Relaxed surfaces of PdSn5Sr12O24 (P-1)

Miller indices refer to the conventional cell with roughly a = 8.1 Å, b = 12.8 Å, c = 6.9 Å, alpha = 100.6°, beta = 73.1°, gamma = 71.0°. A slab's termination, or an adsorbate's site, needn't be the most stable one. Unless it was free, the lattice is the bulk crystal's, which may come from another functional.

A (001) slab (48 O, 2 Pd, 10 Sn and 24 Sr atoms), relaxed in r2SCAN:
84
Lattice="8.107 0 0 -3.8813 12.1584 0 0 0 25.7573" pbc="T T F"
O 5.906 1.777 7.696
O 2.266 2.149 7.71
O 1.967 5.758 7.698
O -1.697 6.304 7.668
O -2.046 10.028 7.683
O 2.393 10.303 7.692
Sr -0.008 4.273 7.843
Sr 7.938 0.029 7.887
Sr 3.934 0.183 7.86
Sr 3.877 4.062 7.858
Sr -0.124 8.279 7.865
Sr 4.201 8.349 7.897
O 0 2.359 9.491
O 5.795 4.097 9.48
O 4.119 6.443 9.507
O 1.797 8.142 9.464
O 0.073 10.463 9.489
O -2.185 12.147 9.535
Sn 2.013 2.047 9.735
Sn 6.071 2.053 9.707
Sn 2.089 6.118 9.702
Sn 6.132 6.119 9.679
Pd -1.912 10.171 9.709
Sn 2.133 10.16 9.696
O -1.655 8.187 9.843
O 6.345 0.015 9.947
O 4.04 1.746 9.935
O 0.05 5.824 9.913
O 4.212 9.872 9.905
O 2.353 4.069 9.969
Sr 0.06 3.966 11.598
Sr 4.221 4.088 11.622
Sr 0.153 8.143 11.562
Sr 4.22 8.053 11.601
Sr -3.762 12.039 11.6
Sr 0.091 12.026 11.575
O 6.22 2.319 11.747
O 5.955 6.023 11.741
O 2.248 6.353 11.743
O 1.948 9.988 11.727
O 1.791 1.846 11.768
O -1.769 10.282 11.775
O 4.269 0.034 14.016
O 4.004 3.738 14.01
O 0.326 4.211 13.989
O 0.004 7.934 13.982
O 4.394 8.228 14.03
O 4.094 11.862 14.015
Sr 6.003 1.969 14.136
Sr 2.056 2.091 14.159
Sr -1.856 6.19 14.182
Sr 1.997 6.177 14.157
Sr -1.917 10.073 14.196
Sr 2.123 10.163 14.156
O 2.067 0.234 15.844
O -0.236 1.989 15.789
O 6.183 4.312 15.822
O 3.879 6.043 15.81
O 2.13 8.344 15.853
O -0.11 10.029 15.915
Sn 0.104 4.011 16.022
Sn 4.153 4.004 16.05
Pd 0.147 8.045 16.048
Sn 4.209 8.056 16.061
Sn -3.854 12.098 16.055
Sn 0.211 12.097 16.079
O 0.42 6.069 16.222
O 4.429 1.961 16.277
O 2.117 3.699 16.266
O -1.837 7.753 16.269
O 4.546 10.073 16.294
O 2.223 11.773 16.251
Sr 2.124 1.784 17.914
Sr 6.346 1.995 17.9
Sr -1.818 5.874 17.897
Sr 2.286 6.029 17.87
Sr -1.641 9.937 17.893
Sr 2.141 9.866 17.86
O -0.149 3.908 18.047
O 0.15 0.299 18.059
O 4.318 4.28 18.061
O 3.949 7.913 18.065
O 0.282 8.188 18.074
O -0.068 11.911 18.089

A (120) slab (48 O, 2 Pd, 10 Sn and 24 Sr atoms), relaxed in r2SCAN with the first 36 atoms held:
84
Lattice="6.8789 0 0 0.1999 15.5382 0 0 0 26.9544" pbc="T T F"
O 3.044 1.753 11.743
O 5.398 6.981 11.776
O 0.846 12.068 11.829
Sr 4.003 4.429 11.887
Sn 1.191 2.591 12.015
Sr 0.685 5.937 12.031
Sn 3.534 7.772 12.026
Sr 6.384 9.607 12.02
Sn 5.877 12.954 12.036
Sr 1.87 14.784 11.961
Sr 5.199 0.76 12.091
O 6.223 3.476 12.223
Sr 3.066 11.116 12.165
O 1.671 8.563 12.275
O 4.025 13.791 12.309
O 1.969 3.811 13.443
O 0.773 1.227 13.473
O 3.18 6.395 13.474
O 4.274 9.043 13.482
O 5.434 11.572 13.507
O 6.665 14.16 13.472
O 5.031 0.886 14.628
O 0.51 6.02 14.629
O 2.853 11.199 14.741
Sr 6.37 3.365 14.819
Sn 6.862 0.005 14.921
Sn 2.363 5.183 14.903
Sr 1.916 8.574 14.851
Pd 4.713 10.363 14.912
Sr 4.178 13.633 14.872
Sr 2.856 1.822 15.006
Sr 5.247 7.092 14.952
Sr 0.63 12.152 14.973
O 6.573 9.527 15.084
O 4.195 4.302 15.197
O 2.037 14.705 15.195
O 3.108 6.746 8.037
O 0.885 1.717 8.074
O 5.492 12.026 8.064
O 5.013 0.614 8.82
O 2.764 10.903 8.859
Sr 4.246 13.838 9.015
Sn 0.08 0.214 9.092
Sr 3.021 2.022 9.15
Sr 6.528 3.554 9.078
O 0.564 6.066 9.143
Sr 1.767 8.501 9.083
Sn 4.709 10.532 9.113
Pd 2.441 5.357 9.174
Sr 5.233 7.011 9.234
O 6.366 9.379 9.242
Sr 0.74 12.202 9.211
O 1.89 14.533 9.229
O 4.265 4.422 9.306
O 1.681 3.846 10.423
O 3.883 8.994 10.431
O 6.3 14.22 10.458
O 0.339 1.237 10.787
O 2.751 6.319 10.785
O 5.049 11.565 10.808
O 3.962 9.025 16.143
O 1.492 3.854 16.162
O 6.196 14.21 16.172
O 5.144 11.62 16.416
O 0.415 1.277 16.516
O 2.808 6.478 16.47
O 2.897 1.622 17.709
Sr 4.138 4.491 17.747
O 5.27 6.814 17.696
Sr 6.422 9.668 17.664
Sr 3.049 11.164 17.736
O 0.703 11.979 17.679
Sn 1.235 2.793 17.84
Sn 3.598 7.962 17.818
Sn 5.949 13.151 17.848
Sr 1.96 14.836 17.758
Sr 5.24 0.882 17.917
Sr 0.719 6.047 17.856
O 1.643 8.428 17.946
O 3.995 13.485 18.049
O 6.17 3.196 18.121
O 2.019 4.289 18.881
O 4.338 9.451 18.88
O 6.718 14.627 18.912
